Relaxed structures from a DFT study of these cases, among others:
- the reaction Mg* + F* + HI(g) → MgI* + HF(g) at a top Mg atom (originally bonded to 5 F) on MgF2(110)
- the reaction MgI* + F* → Mg vacancy + MgFI(g) at a top Mg atom (originally bonded to 5 F) on MgF2(110)
- the reaction Mg* + 2 F* → Mg vacancy + MgF2(g) at a top Mg atom (originally bonded to 5 F) on MgF2(110)
- the reaction Mg* + 2 F* + HI(g) → Mg vacancy + MgFI(g) + HF(g) at a top Mg atom (originally bonded to 5 F) on MgF2(110)
- the vacancy left by removing a top Mg atom (originally bonded to 5 F) and 2 F on MgF2(110)
- the etch reaction MgF2(s) + HI(g) → MgFI(g) + HF(g) of bulk MgF2 (P42/mnm)
- the reaction Mg* + F* + SiI4(g) → MgI* + SiFI3(g) at a top Mg atom (originally bonded to 5 F) on MgF2(110)
- the reaction Mg* + 2 F* + SiI4(g) → Mg vacancy + MgFI(g) + SiFI3(g) at a top Mg atom (originally bonded to 5 F) on MgF2(110)

They can include metastable forms and reference structures, such as a clean host or a free molecule. Learned potentials proposed many of the starting structures, and made any amorphous part.

A slab (95 F, 1 I and 48 Mg atoms), relaxed in r2SCAN+rVV10 with the first 40 atoms held:
144
Lattice="13.0206 0 0 6.5103 12.1487 0 0 0 30" pbc="T T F"
F 0.002 -0.001 6
F 6.512 -0.001 6
F 6.512 3.036 6
F 13.023 3.036 6
F 6.512 6.074 6
F 13.022 6.073 6
F 6.512 9.111 6
F 13.022 9.111 6
Mg 6.51 1.518 7.135
Mg 13.02 1.518 7.135
Mg 6.51 4.555 7.135
Mg 13.02 4.555 7.135
Mg 6.51 7.592 7.135
Mg 13.02 7.592 7.135
Mg 6.51 10.629 7.135
Mg 13.02 10.629 7.135
F 2.028 1.517 7.167
F 4.482 1.518 7.162
F 8.538 1.517 7.167
F 10.992 1.518 7.162
F 4.481 4.555 7.162
F 8.538 4.554 7.167
F 10.992 4.554 7.162
F 15.048 4.555 7.167
F 4.481 7.592 7.163
F 8.538 7.591 7.167
F 10.992 7.591 7.162
F 15.048 7.592 7.167
F 8.538 10.629 7.167
F 10.992 10.629 7.162
F 15.048 10.629 7.167
F 17.503 10.629 7.162
Mg 3.255 -0.001 7.346
Mg 9.765 -0.001 7.346
Mg 3.255 3.036 7.346
Mg 9.765 3.036 7.346
Mg 3.255 6.074 7.346
Mg 9.765 6.073 7.346
Mg 9.765 9.11 7.346
Mg 16.275 9.111 7.346
F 6.506 0.006 8.547
F 13.01 0 8.548
F 6.507 6.067 8.547
F 13.009 6.072 8.548
F 6.492 9.109 8.544
F 13.002 9.113 8.544
F 6.503 3.036 8.566
F 13.006 3.036 8.55
F 3.291 0.011 9.257
F 9.776 0.008 9.262
F 3.297 3.036 9.271
F 9.779 3.036 9.263
F 3.291 6.061 9.257
F 9.775 6.065 9.262
F 9.794 9.1 9.254
F 16.304 9.121 9.253
Mg 0.023 0.004 10.532
F 1.309 1.523 10.498
F 7.817 1.528 10.539
Mg 9.779 1.52 10.539
Mg 13.039 3.037 10.537
F 7.817 4.544 10.539
F 14.33 4.55 10.499
Mg 9.779 4.552 10.539
Mg 6.531 6.083 10.515
Mg 13.043 6.069 10.531
F 7.82 7.605 10.487
Mg 9.774 7.585 10.535
F 14.323 7.6 10.481
Mg 16.279 7.599 10.512
Mg 6.515 9.117 10.522
Mg 13.025 9.105 10.522
F 7.813 10.621 10.481
Mg 9.769 10.622 10.512
F 14.331 10.617 10.487
Mg 16.284 10.636 10.535
Mg 13.041 12.138 10.515
Mg 3.266 1.524 10.568
F 5.235 1.518 10.6
F 11.733 1.519 10.562
Mg 6.523 3.036 10.558
Mg 3.266 4.549 10.568
F 5.236 4.555 10.6
F 11.733 4.554 10.562
F 5.221 7.592 10.551
F 11.73 7.578 10.556
F 11.731 10.63 10.551
F 18.24 10.644 10.557
F 9.74 0.007 11.818
F 3.221 3.036 11.844
F 9.756 3.036 11.821
F 9.74 6.065 11.817
F 16.198 6.112 11.78
F 9.76 9.106 11.797
F 16.271 9.116 11.798
F 9.688 12.11 11.779
F 0.087 0.016 12.518
F 13.084 3.036 12.525
F 6.648 6.132 12.485
F 13.107 6.057 12.518
F 6.56 9.137 12.504
F 13.071 9.084 12.504
F 13.159 12.089 12.485
F 6.62 3.036 12.642
F 4.569 1.401 13.537
F 4.569 4.671 13.537
Mg 9.776 0.003 13.733
Mg 9.829 3.036 13.733
Mg 9.775 6.069 13.733
Mg 16.281 6.09 13.687
Mg 9.813 9.106 13.71
Mg 16.323 9.115 13.711
Mg 9.77 12.131 13.687
Mg 3.44 3.037 13.81
F 4.521 7.596 13.837
F 11.031 10.625 13.835
Mg 6.525 1.409 13.856
F 11.024 1.503 13.868
Mg 13.093 1.529 13.944
Mg 13.093 4.543 13.944
F 11.024 4.57 13.869
Mg 6.525 4.663 13.856
Mg 6.547 7.648 13.907
F 8.577 7.608 13.934
F 11.027 7.572 13.858
Mg 13.053 7.568 13.929
F 15.081 7.613 13.932
F 8.571 10.608 13.931
Mg 13.057 10.573 13.907
F 15.087 10.613 13.934
F 17.537 10.649 13.86
Mg 6.543 10.653 13.929
F 2.126 1.54 14.002
F 8.549 1.551 13.995
F 8.548 4.521 13.994
F 15.147 4.533 14.002
F 6.546 6.132 15.031
F 13.054 12.088 15.032
F 0.026 0.011 15.07
F 12.983 3.036 15.077
F 13.047 6.062 15.07
F 6.493 9.139 15.063
F 12.999 9.082 15.062
I 5.568 3.037 16.082

A molecule (1 F, 1 I and 1 Mg atoms), relaxed in r2SCAN+rVV10:
3
pbc="F F F"
Mg -0.001 -0.033 -0.261
F -0.003 -0.249 -1.988
I 0.004 0.281 2.249
